Relaxed crystal structures

Gd3SbO3 (C2/m), relaxed in r2SCAN:
{"group": "C2/m", "cell": {"a": 13.268, "b": 3.912, "c": 11.856, "beta": 118.59}, "sites": [["Gd", "4i", 0.3804, 0, 0.0578], ["Gd", "4i", 0.6286, 0, 0.3993], ["Gd", "4i", 0.1558, 0, 0.7068], ["Sb", "4i", 0.1203, 0, 0.1812], ["O", "4i", 0.8105, 0, 0.0903], ["O", "4i", 0.4368, 0, 0.3029], ["O", "4i", 0.162, 0, 0.5131]]}

Gd2PdO4 (I4/mmm), relaxed in r2SCAN:
{"group": "I4/mmm", "cell": {"a": 3.97, "c": 11.849}, "sites": [["Gd", "4e", 0, 0, 0.3468], ["Pd", "2a", 0, 0, 0], ["O", "4c", 0, 0.5, 0], ["O", "4d", 0, 0.5, 0.25]]}

Gd2CuO4 (P21/c), relaxed in r2SCAN:
{"group": "P2_1/c", "cell": {"a": 3.469, "b": 8.868, "c": 5.885, "beta": 92.96}, "sites": [["Gd", "4e", 0.4525, 0.3203, 0.1135], ["Cu", "2a", 0, 0, 0], ["O", "4e", 0.3996, 0.0567, 0.2657], ["O", "4e", -0.0483, 0.2033, 0.8979]]}

Gd3CuO6 (C2/m), relaxed in r2SCAN:
{"group": "C2/m", "cell": {"a": 12.29, "b": 3.675, "c": 6.35, "beta": 96.46}, "sites": [["Gd", "4i", 0.2681, 0.5, 0.2533], ["Gd", "2d", 0, 0.5, 0.5], ["Cu", "2a", 0, 0, 0], ["O", "4i", 0.154, 0, 0.0795], ["O", "4i", 0.9694, 0, 0.2742], ["O", "4i", 0.3211, 0, 0.4442]]}

Gd4GeO4 (I4/m), relaxed in r2SCAN:
{"group": "I4/m", "cell": {"a": 9.341, "c": 3.792}, "sites": [["Gd", "8h", 0.2498, 0.0886, 0.5], ["Ge", "2a", 0, 0, 0], ["O", "8h", 0.1419, 0.3257, 0.5]]}
